Relaxed surfaces of FeSbP4O14 (Pna21)

Miller indices refer to the conventional cell with roughly a = 8.0 Å, b = 16.2 Å, c = 8.0 Å. A slab's termination, or an adsorbate's site, needn't be the most stable one. Unless it was free, the lattice is the bulk crystal's, which may come from another functional.

A (010) slab with H added as an adsorbate (4 Fe, 1 H, 56 O, 16 P and 4 Sb atoms, net moment 1 μB), relaxed in r2SCAN+U with the first 22 atoms held:
81
Lattice="7.8795 0 0 0 7.9013 0 0 0 31.1964" pbc="T T F"
O 0.165 2.726 6.054
O 3.232 0.158 6.485
O 2.363 3.387 7.116
P 0.849 2.879 7.325
O 3.699 5.726 7.343
P 2.998 7.142 7.589
O 0.296 4.173 8.162
O 1.596 6.918 8.151
O 0.875 1.723 8.322
Sb 3.766 4.022 8.256
O 6.079 0.892 8.449
O 5.697 4.064 8.412
Fe 0.017 0.031 8.684
O 3.927 2.18 8.933
O 6.932 6.205 8.887
O 3.854 7.6 8.925
P 7.003 4.712 9.046
P 4.786 0.921 9.189
O 2.916 4.639 9.869
O 7.175 4.199 10.452
O 0.054 0.325 10.584
O 5.02 0.848 10.727
O 2.382 0.371 11.405
P 3.145 4.947 11.376
O 4.094 6.17 11.448
P 0.942 0.859 11.664
O 4.041 3.748 11.841
O 0.934 2.324 11.954
O 1.828 5.038 12.053
Sb 4.104 0.071 12.264
Fe 7.85 3.994 12.326
O 7.104 5.772 12.681
O 6.191 2.978 12.809
O 0.498 0.085 12.997
O 5.885 7.897 13.048
P 4.741 3.129 13.159
O 3.989 1.762 13.254
P 7.134 7.084 13.363
O 3.316 6.985 13.772
O 0.461 3.968 14.331
O 4.417 3.969 14.351
O 7.253 6.974 14.889
P 3.208 7.09 15.304
O 0.058 1.766 15.42
P 0.809 3.133 15.518
O 1.943 7.884 15.62
O 4.442 0.097 15.661
O 2.259 2.984 15.865
O 3.198 5.772 15.984
Fe 3.945 3.983 16.333
Sb 0.156 0.068 16.388
O 4.948 2.339 16.64
O 5.794 5.044 16.7
O 0.123 3.742 16.86
P 4.878 0.884 17.004
O 0.204 6.172 17.197
O 6.32 0.351 17.256
P 7.133 4.959 17.323
O 1.062 0.796 17.958
O 3.978 0.43 18.082
O 3.317 4.127 18.239
O 6.983 4.73 18.866
P 0.79 0.939 19.466
O 7.809 2.212 19.641
P 3.156 4.685 19.625
O 3.017 6.153 19.799
O 7.677 7.641 19.776
Fe 3.869 0.136 20.08
O 2.015 0.923 20.291
O 1.907 3.926 20.302
O 5.019 1.779 20.414
Sb 7.869 3.999 20.408
O 4.397 4.248 20.519
H 5.332 5.852 20.935
O 5.637 6.779 20.854
P 7.173 7.102 21.21
O 0.037 5.733 21.335
P 4.952 2.922 21.381
O 6.454 3.53 21.608
O 7.359 0.153 22.283
O 4.273 2.856 22.665

A (010) slab with H added as an adsorbate (4 Fe, 1 H, 56 O, 16 P and 4 Sb atoms, net moment 1 μB), relaxed in r2SCAN+U with the first 22 atoms held:
81
Lattice="7.8795 0 0 0 7.9013 0 0 0 31.1964" pbc="T T F"
O 0.165 2.726 6.054
O 3.232 0.158 6.485
O 2.363 3.387 7.116
P 0.849 2.879 7.325
O 3.699 5.726 7.343
P 2.998 7.142 7.589
O 0.296 4.173 8.162
O 1.596 6.918 8.151
O 0.875 1.723 8.322
Sb 3.766 4.022 8.256
O 6.079 0.892 8.449
O 5.697 4.064 8.412
Fe 0.017 0.031 8.684
O 3.927 2.18 8.933
O 6.932 6.205 8.887
O 3.854 7.6 8.925
P 7.003 4.712 9.046
P 4.786 0.921 9.189
O 2.916 4.639 9.869
O 7.175 4.199 10.452
O 0.054 0.325 10.584
O 5.02 0.848 10.727
O 2.378 0.367 11.398
P 3.159 4.935 11.373
O 4.103 6.162 11.456
P 0.941 0.87 11.658
O 4.079 3.734 11.796
O 0.954 2.34 11.928
O 1.854 5.018 12.072
Sb 4.097 0.068 12.257
Fe 7.869 3.996 12.342
O 7.147 5.781 12.705
O 6.207 2.967 12.819
O 0.479 0.129 13.002
P 4.75 3.127 13.132
O 5.861 7.862 13.073
O 3.995 1.763 13.243
P 7.142 7.097 13.386
O 3.231 7.016 13.75
O 0.488 3.951 14.343
O 4.386 3.995 14.293
O 7.279 7.008 14.909
P 3.165 7.091 15.281
O 0.073 1.777 15.47
O 4.444 0.058 15.609
P 0.803 3.161 15.574
O 1.951 0.017 15.686
O 2.25 3.049 15.963
O 3.146 5.771 15.952
Fe 4.001 4.032 16.272
Sb 0.15 0.082 16.443
O 4.933 2.327 16.551
O 5.8 5.093 16.569
P 4.868 0.882 16.911
O 0.06 3.77 16.869
O 6.27 0.344 17.258
P 7.063 4.98 17.349
O 0.155 6.197 17.268
O 3.895 0.445 17.968
O 0.982 0.882 18.01
O 3.743 4.266 18.245
O 6.765 4.708 18.843
O 1.513 4.226 19.315
P 2.945 4.774 19.403
P 0.679 0.988 19.529
O 2.886 6.257 19.647
Fe 3.754 0.086 19.825
O 7.689 2.211 19.804
O 7.635 7.66 19.812
O 4.576 1.854 20.165
O 1.984 0.929 20.278
Sb 7.7 4.145 20.491
O 5.303 7.055 20.465
O 3.541 4.118 20.763
P 4.577 2.986 21.135
P 6.682 7.287 21.096
O 5.925 3.657 21.32
O 7.333 5.918 21.474
O 6.752 0.401 22.156
O 4.062 2.563 22.553
H 4.7 1.977 22.99

A (010) slab with H added as an adsorbate (4 Fe, 1 H, 56 O, 16 P and 4 Sb atoms, net moment 1 μB), relaxed in r2SCAN+U with the first 22 atoms held:
81
Lattice="7.8795 0 0 0 7.9013 0 0 0 31.1964" pbc="T T F"
O 0.165 2.726 6.054
O 3.232 0.158 6.485
O 2.363 3.387 7.116
P 0.849 2.879 7.325
O 3.699 5.726 7.343
P 2.998 7.142 7.589
O 0.296 4.173 8.162
O 1.596 6.918 8.151
O 0.875 1.723 8.322
Sb 3.766 4.022 8.256
O 6.079 0.892 8.449
O 5.697 4.064 8.412
Fe 0.017 0.031 8.684
O 3.927 2.18 8.933
O 6.932 6.205 8.887
O 3.854 7.6 8.925
P 7.003 4.712 9.046
P 4.786 0.921 9.189
O 2.916 4.639 9.869
O 7.175 4.199 10.452
O 0.054 0.325 10.584
O 5.02 0.848 10.727
O 2.377 0.364 11.396
P 3.158 4.934 11.375
O 4.102 6.161 11.453
P 0.941 0.862 11.661
O 4.075 3.735 11.805
O 0.947 2.328 11.944
O 1.852 5.01 12.072
Sb 4.099 0.068 12.252
Fe 7.865 3.985 12.349
O 7.139 5.77 12.69
O 6.205 2.963 12.815
O 0.483 0.108 13.002
P 4.751 3.125 13.139
O 5.867 7.862 13.064
O 3.995 1.76 13.242
P 7.139 7.082 13.373
O 3.241 7.016 13.74
O 4.401 3.982 14.31
O 0.462 3.944 14.371
O 7.266 6.973 14.898
P 3.169 7.09 15.271
O 0.057 1.762 15.485
O 4.44 0.065 15.608
P 0.799 3.143 15.589
O 1.941 0.005 15.66
O 3.152 5.767 15.929
O 2.251 3.018 15.951
Fe 3.989 4.029 16.298
Sb 0.143 0.045 16.418
O 4.936 2.325 16.575
O 5.812 5.056 16.622
P 4.87 0.877 16.918
O 0.09 3.742 16.916
O 6.275 0.328 17.256
O 0.162 6.174 17.276
P 7.081 4.95 17.39
O 3.903 0.423 17.97
O 1.007 0.789 17.999
O 3.645 4.344 18.205
O 6.813 4.707 18.9
P 0.667 0.964 19.489
P 3.017 4.856 19.47
O 1.611 4.2 19.561
O 2.9 6.352 19.636
O 7.643 2.163 19.692
Fe 3.711 0.234 19.849
O 7.635 7.611 19.828
O 4.497 1.985 20.078
O 1.925 0.953 20.302
Sb 7.679 4.028 20.557
O 5.278 7.26 20.644
O 3.881 4.363 20.702
P 6.709 7.221 21.069
P 4.524 2.978 21.241
O 6.024 3.388 21.505
O 7.24 5.873 21.501
O 7.028 0.328 22.217
H 6.385 1.043 22.343
O 3.903 2.536 22.494

A (010) slab with H added as an adsorbate (4 Fe, 1 H, 56 O, 16 P and 4 Sb atoms, net moment 1 μB), relaxed in r2SCAN+U with the first 22 atoms held:
81
Lattice="7.8795 0 0 0 7.9013 0 0 0 31.1964" pbc="T T F"
O 0.165 2.726 6.054
O 3.232 0.158 6.485
O 2.363 3.387 7.116
P 0.849 2.879 7.325
O 3.699 5.726 7.343
P 2.998 7.142 7.589
O 0.296 4.173 8.162
O 1.596 6.918 8.151
O 0.875 1.723 8.322
Sb 3.766 4.022 8.256
O 6.079 0.892 8.449
O 5.697 4.064 8.412
Fe 0.017 0.031 8.684
O 3.927 2.18 8.933
O 6.932 6.205 8.887
O 3.854 7.6 8.925
P 7.003 4.712 9.046
P 4.786 0.921 9.189
O 2.916 4.639 9.869
O 7.175 4.199 10.452
O 0.054 0.325 10.584
O 5.02 0.848 10.727
O 2.38 0.365 11.398
P 3.155 4.938 11.374
O 4.105 6.16 11.453
P 0.942 0.866 11.659
O 4.063 3.735 11.815
O 0.947 2.334 11.932
O 1.846 5.025 12.063
Sb 4.1 0.065 12.255
Fe 7.867 3.994 12.344
O 7.139 5.776 12.71
O 6.201 2.974 12.821
O 0.487 0.115 13
P 4.746 3.123 13.143
O 5.869 7.871 13.063
O 3.993 1.757 13.245
P 7.142 7.095 13.383
O 3.245 7.002 13.749
O 0.502 3.949 14.338
O 4.391 3.973 14.32
O 7.273 7.009 14.907
P 3.17 7.088 15.279
O 0.078 1.776 15.461
O 4.447 0.062 15.602
P 0.805 3.163 15.575
O 1.952 0.015 15.669
O 2.247 3.057 15.984
O 3.148 5.772 15.959
Fe 4.001 4.034 16.299
Sb 0.154 0.083 16.435
O 4.894 2.313 16.618
O 5.795 5.098 16.567
P 4.862 0.856 16.927
O 0.044 3.765 16.859
O 6.276 0.343 17.258
P 7.062 4.985 17.343
O 0.161 6.196 17.253
O 3.897 0.35 17.964
O 0.993 0.882 17.999
O 3.754 4.298 18.28
O 6.77 4.719 18.835
O 1.491 4.262 19.289
P 2.94 4.749 19.45
P 0.708 0.991 19.523
Fe 3.782 0.049 19.83
O 7.714 2.208 19.807
O 2.916 6.213 19.797
O 7.678 7.657 19.822
O 4.651 1.809 20.1
O 2.024 0.939 20.253
O 5.348 7.027 20.444
Sb 7.699 4.149 20.481
O 3.452 3.965 20.782
P 4.596 2.922 21.094
P 6.71 7.28 21.093
O 5.881 3.716 21.231
O 7.375 5.922 21.486
O 6.746 0.404 22.149
O 4.182 2.414 22.516
H 4.848 1.789 22.851

A (010) slab (4 Fe, 56 O, 16 P and 4 Sb atoms), relaxed in r2SCAN+U with the first 22 atoms held:
80
Lattice="7.8795 0 0 0 7.9013 0 0 0 31.1964" pbc="T T F"
O 0.165 2.726 6.054
O 3.232 0.158 6.485
O 2.363 3.387 7.116
P 0.849 2.879 7.325
O 3.699 5.726 7.343
P 2.998 7.142 7.589
O 0.296 4.173 8.162
O 1.596 6.918 8.151
O 0.875 1.723 8.322
Sb 3.766 4.022 8.256
O 6.079 0.892 8.449
O 5.697 4.064 8.412
Fe 0.017 0.031 8.684
O 3.927 2.18 8.933
O 6.932 6.205 8.887
O 3.854 7.6 8.925
P 7.003 4.712 9.046
P 4.786 0.921 9.189
O 2.916 4.639 9.869
O 7.175 4.199 10.452
O 0.054 0.325 10.584
O 5.02 0.848 10.727
O 2.381 0.369 11.408
P 3.138 4.949 11.377
O 4.093 6.168 11.448
P 0.94 0.859 11.665
O 0.93 2.326 11.949
O 4.026 3.748 11.852
O 1.819 5.049 12.048
Sb 4.105 0.07 12.26
Fe 7.84 3.993 12.327
O 7.104 5.775 12.699
O 6.176 2.981 12.813
O 0.495 0.089 13
O 5.88 7.896 13.059
P 4.727 3.126 13.169
O 3.98 1.754 13.255
P 7.134 7.089 13.379
O 3.318 6.988 13.772
O 0.457 3.949 14.309
O 4.396 3.947 14.37
O 7.257 6.989 14.905
P 3.194 7.089 15.298
O 0.042 1.754 15.421
P 0.787 3.126 15.51
O 1.941 7.897 15.616
O 4.436 0.088 15.677
O 2.235 2.983 15.869
O 3.163 5.775 15.978
Sb 0.166 0.07 16.417
Fe 3.899 3.993 16.355
O 5.757 5.05 16.632
O 4.865 2.324 16.734
O 0.083 3.748 16.825
P 4.878 0.857 17.014
O 0.154 6.168 17.227
O 6.321 0.371 17.269
P 7.077 4.95 17.3
O 1.082 0.845 17.951
O 3.994 0.317 18.094
O 3.24 4.205 18.231
O 6.859 4.642 18.809
P 0.845 0.922 19.488
P 3.064 4.712 19.639
O 7.867 2.182 19.74
O 2.989 6.204 19.803
O 7.788 7.604 19.752
Fe 3.955 0.029 19.995
O 2.139 0.892 20.228
O 4.82 1.725 20.347
O 1.757 4.062 20.268
Sb 7.707 4.021 20.42
O 4.235 4.173 20.527
O 5.533 6.918 20.531
P 6.937 7.142 21.09
O 7.641 5.727 21.332
P 4.794 2.873 21.352
O 6.307 3.385 21.561
O 7.171 0.157 22.194
O 4.115 2.71 22.624
